Relaxed structures: P312 SrGeTeO6(11-22) on P-3m1 CaMg2As2(0001)

1 cell of SrGeTeO6(11-22) on 4 of CaMg2As2(0001), with [11-2-3] along [1-100]; the film is strained by +1.4% and −1.2% in the plane and +0.1% along its normal. The learned potential PET-MAD placed the film on the substrate, for up to three pairs of terminations. DFT then relaxed up to 6 Å on each side of the interface, with the rest of the substrate held and the rest of the film rigid, and the same atoms of each slab alone.

The interface (24 As, 12 Ca, 10 Ge, 24 Mg, 60 O, 10 Sr and 10 Te atoms), relaxed in r2SCAN+rVV10:
150
Lattice="0 7.5092 0 -8.6709 0 0 0 0 51.84" pbc="T T F"
Mg -6.506 1.256 6.506
Mg -2.171 1.256 6.506
Mg -4.338 5.011 6.506
Mg -0.003 5.011 6.506
As -4.337 2.506 7.125
As -0.002 2.506 7.125
As -6.505 6.261 7.125
As -2.17 6.261 7.125
Ca -8.667 0.004 8.959
Ca -4.332 0.004 8.959
Ca -6.5 3.759 8.959
Ca -2.164 3.759 8.959
As -6.503 1.251 10.707
As -2.167 1.251 10.707
As -4.335 5.006 10.707
As 0 5.006 10.707
Mg -4.335 2.503 11.525
Mg 0 2.503 11.525
Mg -6.503 6.258 11.525
Mg -2.168 6.258 11.525
Mg -6.503 1.252 13.427
Mg -2.168 1.252 13.427
Mg -4.335 5.006 13.427
Mg 0 5.006 13.427
As -4.335 2.503 14.246
As 0 2.503 14.246
As -6.503 6.258 14.246
As -2.168 6.258 14.246
Ca -4.335 0 16.026
Ca 0 0 16.026
Ca -6.503 3.755 16.026
Ca -2.168 3.755 16.026
As -6.503 1.252 17.806
As -2.168 1.252 17.806
As -4.335 5.006 17.806
As 0 5.006 17.806
Mg -4.335 2.503 18.625
Mg 0 2.503 18.625
Mg -6.503 6.258 18.625
Mg -2.168 6.258 18.625
Mg -6.503 1.252 20.527
Mg -2.168 1.252 20.527
Mg -4.335 5.006 20.527
Mg 0 5.006 20.527
As -4.334 2.498 21.346
As -6.5 6.274 21.343
As -2.188 6.26 21.336
As -8.661 2.486 21.355
Ca -2.176 3.731 23.09
Ca -6.488 3.809 23.115
Ca -0.073 7.438 23.061
Ca -4.346 0.045 23.174
As -0.059 4.954 24.715
As -1.994 1.265 24.945
As -4.439 5.074 24.882
As -6.678 1.44 24.96
Mg -6.796 6.344 25.591
Mg -2.112 6.061 25.67
Mg -3.916 2.786 26.009
Mg -0.096 2.816 26.177
O -5.324 1.326 26.354
O -6.735 6.739 27.475
Te -3.025 0.635 27.637
O -2.386 6.337 27.625
Ge -6.132 0.823 27.977
O -3.127 3.059 27.95
Sr -4.812 5.116 28.035
O -6.306 2.759 28.183
O -0.346 3.168 28.217
O -4.702 0.305 28.949
O -1.859 1.03 29.09
O -7.47 0.909 29.296
Ge -1.938 2.908 29.35
Sr -0.332 6.463 29.401
Te -7.635 2.805 29.575
O -7.347 4.68 29.936
O -2.05 4.71 29.923
O -4.747 4.928 30.313
O -0.5 2.607 30.66
O -3.125 2.681 30.863
O -6.399 2.681 31.058
Sr -4.717 0.791 31.431
Ge -6.171 4.519 31.448
Te -3.247 4.52 31.422
O -6.348 6.385 31.818
O -3.08 6.397 31.867
O -0.396 6.605 32.058
O -4.732 4.174 32.6
O -7.357 4.372 32.883
O -1.976 4.402 32.851
Sr -0.377 2.512 33.264
Te -7.596 6.268 33.266
Ge -1.835 6.268 33.265
O -7.44 0.642 33.707
O -1.998 0.612 33.675
O -4.744 0.931 33.939
O -0.396 5.933 34.448
O -3.022 6.131 34.731
O -6.311 6.161 34.699
Ge -6.17 0.517 35.113
Te -3.26 0.518 35.114
Sr -4.712 4.271 35.112
O -6.333 2.371 35.523
O -3.105 2.401 35.555
O -0.408 2.69 35.787
O -4.732 0.183 36.296
O -1.976 0.411 36.547
O -7.357 0.381 36.579
Te -7.596 2.277 36.962
Ge -1.835 2.276 36.961
Sr -0.377 6.03 36.96
O -1.998 4.13 37.37
O -7.44 4.16 37.403
O -4.744 4.449 37.635
O -0.396 1.942 38.144
O -3.022 2.14 38.427
O -6.311 2.17 38.395
Sr -4.712 0.28 38.808
Ge -6.17 4.035 38.809
Te -3.26 4.036 38.81
O -6.333 5.889 39.218
O -3.105 5.919 39.251
O -0.408 6.208 39.483
O -4.737 3.686 40.016
O -7.437 3.91 40.223
O -1.978 3.962 40.258
Sr -0.414 1.99 40.534
Te -7.601 5.789 40.665
Ge -1.85 5.811 40.658
O -2.033 0.144 41.042
O -7.43 0.16 41.106
O -4.776 0.289 41.272
O -0.416 5.456 41.848
O -6.392 5.683 42.176
O -2.991 5.691 42.199
Ge -6.18 0.04 42.522
Te -3.31 0.082 42.501
O -3.153 1.988 42.711
O -6.29 1.927 42.792
Sr -4.676 3.944 42.843
O -0.426 2.438 42.936
O -4.766 7.223 43.699
O -7.468 0.084 43.973
O -2.038 0.2 43.987
Te -7.68 2.002 44.135
Ge -1.868 2.099 44.104
Sr -0.683 5.384 44.223
O -2.43 3.656 44.591
O -7.091 3.649 44.698
O -0.463 1.795 45.371

The strained slab of P312 SrGeTeO6(11-22) alone (10 Ge, 60 O, 10 Sr and 10 Te atoms), relaxed in r2SCAN+rVV10:
90
Lattice="0 7.5092 0 -8.6709 0 0 0 0 32" pbc="T T F"
O -4.792 1.025 6.697
O -2.731 6.707 7.336
O -6.762 6.663 7.477
Sr -5.045 4.891 7.813
Te -3.345 0.817 7.916
Ge -6.195 0.705 7.964
O -6.372 2.61 8.078
O -3.125 2.726 8.068
O -0.419 3.08 8.356
O -4.745 0.37 9.119
Sr -0.346 6.391 9.226
O -1.978 0.887 9.269
O -7.477 0.826 9.358
Ge -1.841 2.768 9.526
Te -7.644 2.723 9.558
O -7.336 4.62 9.853
O -2.067 4.633 9.863
O -4.75 4.87 10.191
O -0.438 2.517 10.774
O -3.104 2.657 10.943
O -6.366 2.672 11.007
Ge -6.184 4.519 11.386
Te -3.269 4.53 11.373
Sr -4.745 0.815 11.513
O -6.353 6.375 11.769
O -3.106 6.399 11.817
O -0.41 6.6 12.012
O -4.748 4.182 12.559
O -7.373 4.38 12.842
O -1.992 4.41 12.81
Sr -0.393 2.52 13.223
Te -7.612 6.276 13.225
Ge -1.851 6.276 13.224
O -2.014 0.619 13.633
O -7.456 0.65 13.666
O -4.76 0.938 13.898
O -0.412 5.941 14.407
O -3.038 6.139 14.69
O -6.327 6.169 14.658
Ge -6.186 0.525 15.072
Te -3.276 0.526 15.073
Sr -4.728 4.279 15.071
O -6.349 2.378 15.481
O -3.121 2.409 15.514
O -0.424 2.697 15.746
O -4.748 0.191 16.255
O -7.373 0.388 16.538
O -1.992 0.419 16.506
Te -7.612 2.285 16.921
Ge -1.851 2.284 16.92
Sr -0.393 6.038 16.919
O -2.014 4.137 17.329
O -7.456 4.168 17.362
O -4.76 4.456 17.594
O -0.412 1.95 18.103
O -3.038 2.147 18.386
O -6.327 2.178 18.354
Sr -4.728 0.288 18.767
Ge -6.186 4.043 18.768
Te -3.276 4.044 18.769
O -6.349 5.896 19.177
O -3.121 5.927 19.209
O -0.424 6.215 19.442
O -4.753 3.694 19.975
O -7.453 3.918 20.182
O -1.994 3.969 20.216
Sr -0.43 1.998 20.493
Te -7.617 5.796 20.624
Ge -1.866 5.819 20.617
O -2.049 0.152 21.001
O -7.446 0.168 21.064
O -4.792 0.297 21.231
O -0.432 5.464 21.807
O -6.408 5.691 22.135
O -3.007 5.699 22.158
Ge -6.196 0.048 22.481
Te -3.326 0.09 22.46
O -3.169 1.996 22.67
O -6.306 1.934 22.751
Sr -4.692 3.952 22.802
O -0.442 2.446 22.895
O -4.782 7.23 23.658
O -7.484 0.092 23.932
O -2.054 0.208 23.947
Te -7.696 2.01 24.094
Ge -1.884 2.107 24.063
Sr -0.699 5.391 24.182
O -2.446 3.664 24.55
O -7.107 3.657 24.657
O -0.479 1.803 25.33
